Relaxed crystal structures

Zr5Si2P2 (Cmce), relaxed in r2SCAN:
{"group": "Cmce", "cell": {"a": 13.407, "b": 7.041, "c": 6.987}, "sites": [["Zr", "4a", 0, 0, 0], ["Zr", "16g", 0.1388, 0.1672, 0.3356], ["Si", "8f", 0, 0.125, 0.6245], ["P", "8d", 0.2005, 0, 0]]}

Y2Zr6P9 (P-31m), relaxed in r2SCAN:
{"group": "P-31m", "cell": {"a": 6.532, "c": 9.513}, "sites": [["Y", "2c", "1/3", "2/3", 0], ["P", "6k", 0.3301, 0, 0.1807], ["Zr", "6k", 0.6685, 0, 0.3392], ["P", "1b", 0, 0, 0.5], ["P", "2d", "1/3", "2/3", 0.5]]}

Y2Zr7P10 (C2/m), relaxed in r2SCAN:
{"group": "C2/m", "cell": {"a": 6.569, "b": 18.823, "c": 6.583, "beta": 108.95}, "sites": [["Y", "4g", 0, 0.1976, 0], ["Zr", "4g", 0, 0.4035, 0], ["Zr", "4h", 0, 0.0954, 0.5], ["Zr", "4h", 0, 0.3004, 0.5], ["Zr", "2d", 0, 0.5, 0.5], ["P", "8j", 0.2573, 0.0973, 0.2572], ["P", "8j", 0.2498, 0.3029, 0.2595], ["P", "4i", 0.7521, 0, 0.2454]]}

Zr3Cu2P4 (R-3m), relaxed in r2SCAN:
{"group": "R-3m", "cell": {"a": 3.765, "c": 36.965}, "sites": [["Zr", "3a", 0, 0, 0], ["Zr", "6c", 0, 0, 0.4153], ["P", "6c", 0, 0, 0.708], ["P", "6c", 0, 0, 0.1248], ["Cu", "6c", 0, 0, 0.8106]]}

Zr4CuP5 (P2/m), relaxed in r2SCAN:
{"group": "P2/m", "cell": {"a": 6.471, "b": 3.743, "c": 15.24, "beta": 90.18}, "sites": [["Cu", "2m", 0.6662, 0, 0.0537], ["P", "2m", 0.325, 0, 0.0978], ["P", "2n", 0.8383, 0.5, 0.0961], ["Zr", "2m", -0.003, 0, 0.1946], ["Zr", "2n", 0.5007, 0.5, 0.194], ["P", "2m", 0.6653, 0, 0.2992], ["P", "2n", 0.1659, 0.5, 0.2986], ["Zr", "2m", 0.3333, 0, 0.4016], ["Zr", "2n", 0.8323, 0.5, 0.4021], ["P", "1c", 0, 0, 0.5], ["P", "1h", 0.5, 0.5, 0.5]]}

Zr6Cu3P8 (Pm), relaxed in r2SCAN:
{"group": "Pm", "cell": {"a": 6.488, "b": 3.758, "c": 12.424, "beta": 100.1}, "sites": [["Cu", "1a", 0.689, 0, 0.068], ["Cu", "1a", 0.3107, 0, 0.9314], ["Cu", "1b", 0.1843, 0.5, 0.0706], ["P", "1a", 0.3731, 0, 0.1267], ["P", "1b", 0.8702, 0.5, 0.124], ["P", "1a", 0.6326, 0, 0.8793], ["P", "1b", 0.1141, 0.5, 0.88], ["Zr", "1a", 0.0779, 0, 0.2525], ["Zr", "1b", 0.5843, 0.5, 0.2533], ["Zr", "1a", 0.9132, 0, 0.7531], ["Zr", "1b", 0.4173, 0.5, 0.7561], ["P", "1a", 0.7897, 0, 0.3788], ["P", "1b", 0.2891, 0.5, 0.3775], ["P", "1a", 0.2075, 0, 0.6293], ["P", "1b", 0.7052, 0.5, 0.6285], ["Zr", "1a", 0.4976, 0, 0.5046], ["Zr", "1b", -0.0014, 0.5, 0.5045]]}

Zr6Cu3P8 (R-3m), relaxed in r2SCAN:
{"group": "R-3m", "cell": {"a": 7.493, "c": 36.747}, "sites": [["Zr", "3a", 0, 0, 0], ["Zr", "9e", 0.5, 0, 0], ["Zr", "6c", 0, 0, 0.4176], ["Zr", "18h", 0.5011, 0.4989, 0.4168], ["P", "6c", 0, 0, 0.7086], ["P", "18h", 0.5006, 0.4994, 0.7084], ["P", "6c", 0, 0, 0.1265], ["P", "18h", 0.5049, 0.4951, 0.1255], ["Cu", "18h", 0.5001, 0.4999, 0.8107]]}

Zr6Cu3P8 (P-6m2), relaxed in r2SCAN:
{"group": "P-6m2", "cell": {"a": 3.757, "c": 24.59}, "sites": [["P", "1c", "1/3", "2/3", 0], ["Cu", "1e", "2/3", "1/3", 0], ["Cu", "2h", "1/3", "2/3", 0.0953], ["P", "2i", "2/3", "1/3", 0.1237], ["Zr", "2g", 0, 0, 0.1848], ["P", "2h", "1/3", "2/3", 0.2493], ["Zr", "2i", "2/3", "1/3", 0.3141], ["P", "2g", 0, 0, 0.3737], ["Zr", "2h", "1/3", "2/3", 0.4321], ["P", "1f", "2/3", "1/3", 0.5]]}
